Relaxed surfaces of Y4Fe2O9 (P21/c)

Miller indices refer to the conventional cell with roughly a = 7.5 Å, b = 10.7 Å, c = 11.3 Å, beta = 108.8°. A slab's termination, or an adsorbate's site, needn't be the most stable one. Unless it was free, the lattice is the bulk crystal's, which may come from another functional.

A (20-1) slab (24 Fe, 108 O and 48 Y atoms, net moment 0.4 μB), relaxed in r2SCAN with the first 88 atoms held:
180
Lattice="10.6257 0 0 0 21.6118 0 0 0 26.9307" pbc="T T F"
O 8.079 2.751 11.355
O 2.728 2.938 11.431
O 7.875 5.958 11.427
Fe 1.808 11.947 11.511
O 5.34 14.614 11.543
Fe 7.15 14.919 11.528
Y 6.514 1.016 11.603
Y 1.352 4.752 11.611
O 2.794 6.601 11.626
Y 6.585 7.82 11.583
O 8.107 9.635 11.636
O 5.306 9.655 11.555
O 0.112 12.711 11.567
O 0.109 17.352 11.564
Y 1.08 19.456 11.589
Fe 1.837 1.317 11.734
O 0.027 1.622 11.719
O 5.425 3.525 11.695
O 10.618 6.581 11.707
Y 1.272 8.415 11.679
Y 6.665 11.483 11.651
Y 1.202 15.219 11.659
Y 6.392 18.392 11.673
O 5.422 20.496 11.698
Fe 7.121 4.289 11.751
O 2.562 10.278 11.835
O 8.041 13.298 11.831
O 2.766 13.485 11.907
O 7.874 16.565 11.943
O 2.751 15.907 13.153
O 7.86 18.987 13.189
O 8.064 0.582 13.262
Fe 3.504 6.571 13.345
O 2.584 19.174 13.266
Y 9.354 2.444 13.417
O 0.007 4.279 13.389
O 5.201 7.335 13.402
O 10.599 9.238 13.378
Fe 8.789 9.543 13.362
O 5.204 11.976 13.399
Y 4.233 14.08 13.423
Y 9.424 17.252 13.437
Y 3.961 20.988 13.445
O 2.519 1.225 13.46
O 5.32 1.205 13.542
Y 4.041 3.039 13.514
O 7.832 4.259 13.471
Y 9.274 6.107 13.485
Y 4.111 9.843 13.493
Y 9.546 13.016 13.507
O 10.517 15.12 13.532
O 10.514 19.761 13.529
Fe 3.476 17.553 13.569
O 5.286 17.858 13.553
Fe 8.817 20.525 13.585
O 2.751 4.902 13.669
O 7.897 7.922 13.665
O 2.547 8.109 13.741
O 8.064 11.189 13.777
O 2.562 10.531 14.988
O 8.079 13.611 15.024
O 2.728 13.798 15.1
O 7.875 16.818 15.096
Fe 1.808 1.195 15.18
O 0.112 1.959 15.236
O 5.34 3.862 15.212
Fe 7.15 4.167 15.196
O 0.109 6.6 15.233
O 5.306 20.515 15.224
Y 6.665 0.731 15.32
Y 1.202 4.467 15.328
Y 6.392 7.64 15.342
Y 1.08 8.704 15.258
Y 6.514 11.876 15.272
Y 1.352 15.612 15.28
O 2.794 17.461 15.294
Y 6.585 18.68 15.251
Y 1.272 19.275 15.348
O 8.107 20.495 15.305
O 5.422 9.744 15.366
Fe 1.837 12.177 15.403
O 0.027 12.482 15.387
O 5.425 14.385 15.363
Fe 7.121 15.149 15.42
O 10.618 17.441 15.376
O 8.041 2.546 15.499
O 2.562 21.138 15.503
O 2.766 2.733 15.576
O 1.602 10.562 7.474
O 2.676 17.348 7.762
O 2.825 13.74 7.884
Fe 1.899 1.149 8.031
O 2.885 2.724 8.039
Fe 1.724 12.298 7.966
O 0.211 13.217 7.999
O 0.27 2.101 8.145
O 0.356 6.431 8.066
Y 1.088 8.56 8.119
O 2.499 21.033 8.139
Y 1.147 4.274 8.225
Y 1.326 15.507 8.196
O 10.549 17.317 8.195
Y 1.291 19.029 8.186
O 2.753 8.345 9.434
Fe 3.541 17.373 9.432
O 2.724 4.976 9.526
O 7.916 8.012 9.509
O 8.271 11.35 9.603
O 2.422 11.927 9.731
O 7.876 14.996 9.736
O 10.585 20.121 9.707
Y 4.154 3.093 9.811
Y 9.478 6.515 9.833
Y 9.299 13.271 9.783
Fe 8.777 20.305 9.757
Y 9.6 2.051 9.918
O 10.453 4.26 9.942
Fe 3.557 6.638 9.914
O 10.536 8.794 9.877
Fe 8.739 9.623 9.868
Y 3.98 13.737 9.936
O 0.006 15.095 9.883
Y 9.213 16.826 9.894
O 5.009 18.378 9.873
Y 4.069 20.589 9.892
O 8.127 0.364 10.011
O 4.925 1.099 9.99
Y 3.924 10.245 9.987
O 5.202 11.956 10.038
O 2.767 15.705 9.969
O 2.429 18.829 10.012
O 7.988 18.741 10.088
O 5.293 6.708 10.177
O 2.536 21.256 11.357
O 7.849 5.84 15.574
O 2.675 8.355 16.843
O 10.606 20.388 16.754
O 10.238 4.385 16.94
O 2.814 5.12 16.92
O 7.742 8.267 16.918
O 10.515 15.139 16.893
Y 9.237 16.851 16.944
O 5.14 1.224 16.989
Y 4.287 3.433 17.013
Y 9.381 6.507 17.039
Y 3.9 10.27 17.037
O 8.08 11.391 16.962
O 5.319 12 17.048
Y 9.293 13.359 16.995
Fe 8.869 20.458 17.017
Y 9.467 2.39 17.12
O 10.322 8.718 17.058
Y 3.986 13.825 17.148
Fe 3.426 17.473 17.063
O 5.223 18.302 17.053
Y 4.165 20.581 17.098
Fe 3.464 6.791 17.174
O 5.272 6.975 17.223
O 2.563 12.099 17.195
O 7.735 15.169 17.199
O 2.959 15.746 17.328
O 8.037 0.508 17.405
O 2.603 19.084 17.422
Fe 8.854 9.722 17.499
O 8.066 18.751 17.497
Y 6.46 1.21 18.706
Y 6.603 8.067 18.745
O 5.236 9.779 18.736
Y 6.638 11.588 18.735
O 5.583 3.383 18.786
O 7.812 6.062 18.792
Y 6.401 18.536 18.812
O 8.198 2.76 18.891
Fe 7.212 4.334 18.9
O 5.524 13.879 18.931
O 5.668 20.665 18.865
O 8.138 13.356 19.047
Fe 7.037 14.798 18.965
O 7.989 9.748 19.169
O 6.914 16.534 19.456

A (001) slab (8 Fe, 36 O and 16 Y atoms, net moment 1.4 μB), relaxed in r2SCAN with the first 21 atoms held:
60
Lattice="7.3385 0 0 0 10.6257 0 0 0 26.1389" pbc="T T F"
Y 6.55 3.961 11.26
O 1.272 2.562 11.379
O 4.428 2.562 11.586
O 3.228 8.064 12.261
O 6.384 8.064 12.468
Y 1.106 6.665 12.587
Y 4.732 6.514 12.927
Fe 0.973 1.808 13.052
O 6.592 2.519 13.108
O 2.861 5.204 13.054
O 6.673 5.32 13.087
Fe 4.868 1.837 13.225
O 4.857 0.027 13.531
O 1.04 0.112 13.816
Y 2.985 9.546 14.092
Y 6.567 9.354 14.328
O 1.312 8.041 14.398
O 1.391 2.766 14.585
O 4.51 8.079 14.665
O 4.589 2.728 14.851
Y 6.673 4.041 14.921
O 0.981 2.258 7.522
Fe 2.36 3.457 7.813
Fe 7.054 3.53 7.957
O 6.629 5.283 7.997
O 2.743 5.19 8.125
Y 4.723 6.25 8.795
Y 0.993 6.575 8.962
O 3.066 7.665 9.057
O 3.115 2.529 9.2
O 6.28 7.698 9.234
O 6.379 2.59 9.436
Y 1.064 1.223 9.65
Y 4.7 1.154 9.986
O 2.838 10.551 10.148
O 6.611 10.574 10.225
Fe 2.821 8.72 10.561
O 0.996 5.31 10.706
O 1.06 8.119 10.71
Fe 6.642 8.756 10.725
O 4.778 5.335 10.767
Y 2.893 4.102 11.111
Y 2.935 4.136 15.423
O 4.842 5.474 15.376
O 1 5.35 15.708
Fe 1.098 7.096 15.945
O 3.068 10.538 16.056
O 6.473 10.571 16.126
Fe 4.747 7.093 16.25
O 6.78 7.695 16.215
Y 1.137 1.332 16.505
O 6.719 2.66 16.659
O 2.657 7.296 16.676
Y 4.802 1.52 16.761
O 2.868 2.67 16.989
O 4.806 7.893 17.889
Y 3.091 9.399 17.872
Y 6.472 9.418 17.914
O 1.124 10.229 18.169
O 4.774 0.021 18.407

A (001) slab (8 Fe, 36 O and 16 Y atoms), relaxed in r2SCAN with the first 21 atoms held:
60
Lattice="7.3385 0 0 0 10.6257 0 0 0 26.1389" pbc="T T F"
Y 6.55 3.961 11.26
O 1.272 2.562 11.379
O 4.428 2.562 11.586
O 3.228 8.064 12.261
O 6.384 8.064 12.468
Y 1.106 6.665 12.587
Y 4.732 6.514 12.927
Fe 0.973 1.808 13.052
O 6.592 2.519 13.108
O 2.861 5.204 13.054
O 6.673 5.32 13.087
Fe 4.868 1.837 13.225
O 4.857 0.027 13.531
O 1.04 0.112 13.816
Y 2.985 9.546 14.092
Y 6.567 9.354 14.328
O 1.312 8.041 14.398
O 1.391 2.766 14.585
O 4.51 8.079 14.665
O 4.589 2.728 14.851
Y 6.673 4.041 14.921
O 0.963 2.229 7.521
Fe 6.994 3.496 7.906
Fe 2.245 3.453 7.952
O 6.639 5.27 7.967
O 2.769 5.104 8.408
Y 4.732 6.251 8.815
Y 1.001 6.572 8.984
O 3.067 7.673 9.022
O 3.133 2.445 9.171
O 6.291 7.689 9.243
O 6.383 2.597 9.43
Y 1.081 1.205 9.661
Y 4.7 1.133 10.005
O 2.844 10.533 10.187
O 6.622 10.567 10.226
Fe 2.833 8.702 10.556
O 0.964 5.316 10.724
O 1.069 8.115 10.709
Fe 6.65 8.754 10.731
O 4.796 5.346 10.78
Y 2.892 4.114 11.047
Y 2.935 4.138 15.411
O 4.842 5.477 15.377
O 0.999 5.351 15.71
Fe 1.098 7.096 15.944
O 3.067 10.538 16.056
O 6.471 10.572 16.125
Fe 4.744 7.093 16.249
O 6.781 7.695 16.215
Y 1.138 1.336 16.505
O 6.718 2.662 16.661
O 2.657 7.296 16.675
Y 4.801 1.523 16.761
O 2.867 2.674 16.985
O 4.805 7.894 17.885
Y 3.09 9.401 17.871
Y 6.472 9.42 17.912
O 1.123 10.233 18.168
O 4.772 0.022 18.407

A (011) slab (16 Fe, 72 O and 32 Y atoms), relaxed in r2SCAN with the first 54 atoms held:
120
Lattice="7.3385 0 0 3.5103 15.1542 0 0 0 30.6666" pbc="T T F"
Y 8.306 5.02 12.044
O 6.371 10.293 12.26
O 1.09 2.764 12.356
O 4.616 2.869 12.415
O 2.845 10.352 12.366
Y 2.844 8.147 12.741
O 4.575 13.979 12.707
Y 6.427 8.113 13.043
Y 4.616 11.65 12.974
O 3.027 5.916 13.125
Y 8.243 11.303 13.105
Fe 6.299 14.541 13.111
O 6.184 5.769 13.27
Fe 10.194 14.438 13.252
O 6.738 12.864 13.744
O 6.616 1.018 13.927
O 9.895 12.716 13.888
O 8.371 8.752 14.086
O 2.799 0.874 14.187
O 4.555 8.489 14.226
O 8.347 4.713 14.368
Y 4.672 2.05 14.582
Y 1.089 2.353 14.554
Fe 2.728 5.251 14.835
Fe 6.623 5.108 14.936
O 3.147 3.487 15.227
O 4.823 11.324 15.226
O 6.344 3.324 15.441
O 8.02 11.161 15.439
Fe 4.543 9.54 15.73
Fe 8.439 9.397 15.831
Y 10.077 12.295 16.113
Y 6.495 12.598 16.084
O 2.819 9.935 16.299
O 6.612 6.159 16.441
O 8.367 13.774 16.48
O 2.796 5.896 16.581
O 4.551 13.63 16.74
O 1.272 1.931 16.778
O 4.428 1.784 16.923
Fe 0.973 0.21 17.414
O 4.983 8.879 17.397
O 8.14 8.732 17.542
Fe 4.868 0.107 17.556
Y 2.924 3.345 17.561
Y 4.74 6.535 17.623
Y 6.55 2.997 17.692
Y 8.322 6.501 17.926
O 6.592 0.669 17.96
O 8.321 4.296 18.301
O 6.551 11.779 18.251
O 10.077 11.884 18.311
O 4.796 4.354 18.406
Y 2.861 9.628 18.623
O 4.849 4.015 7.681
O 8.031 3.842 7.815
Fe 4.621 2.363 8.261
Fe 1.044 2.229 8.436
Y 2.773 5.003 8.621
O 2.84 2.515 8.663
Y 6.503 5.225 8.69
O 8.382 6.402 8.825
O 4.563 6.258 9.152
O 4.78 9.731 9.234
O 10.095 13.116 9.19
O 6.35 13.205 9.24
O 8.049 9.694 9.395
O 5.09 1.458 9.695
Fe 4.495 8.062 9.844
O 0.79 1.268 9.909
Fe 8.385 7.983 9.916
Y 6.41 11.071 10.027
Y 8.261 13.979 10.033
Y 2.729 10.918 10.089
Y 4.508 13.972 10.195
O 2.771 8.377 10.386
O 2.739 4.439 10.671
O 6.558 4.351 10.664
O 4.53 11.946 10.871
O 8.284 12.038 11.019
Y 2.879 2.12 11.142
O 6.661 15.134 11.356
Y 6.485 1.937 11.473
O 9.726 14.898 11.505
O 4.893 7.483 11.6
Y 4.676 5.215 11.738
O 8.07 7.26 11.674
Y 6.491 9.433 18.929
O 3.097 7.388 18.993
O 6.273 7.165 19.067
Y 4.682 12.711 19.193
O 4.951 14.904 19.161
O 8.016 14.668 19.31
Y 8.288 12.528 19.525
O 2.883 2.61 19.648
O 6.637 2.701 19.796
O 8.428 10.209 19.995
O 4.609 10.296 20.002
O 8.396 6.271 20.28
Y 6.659 0.675 20.471
Y 2.906 0.669 20.633
Y 4.757 3.577 20.64
Y 1.099 3.73 20.578
Fe 6.671 6.586 20.823
Fe 2.782 6.665 20.75
O 10.377 13.38 20.757
O 6.077 13.189 20.972
O 3.118 4.954 21.271
O 4.817 1.443 21.427
O 6.386 4.917 21.432
O 1.072 1.532 21.476
O 6.604 8.39 21.515
O 2.785 8.246 21.842
Y 4.664 9.422 21.976
Y 8.393 9.645 22.046
O 8.327 12.133 22.004
Fe 10.122 12.418 22.23
Fe 6.546 12.285 22.406
O 3.136 10.806 22.851
O 6.317 10.632 22.986
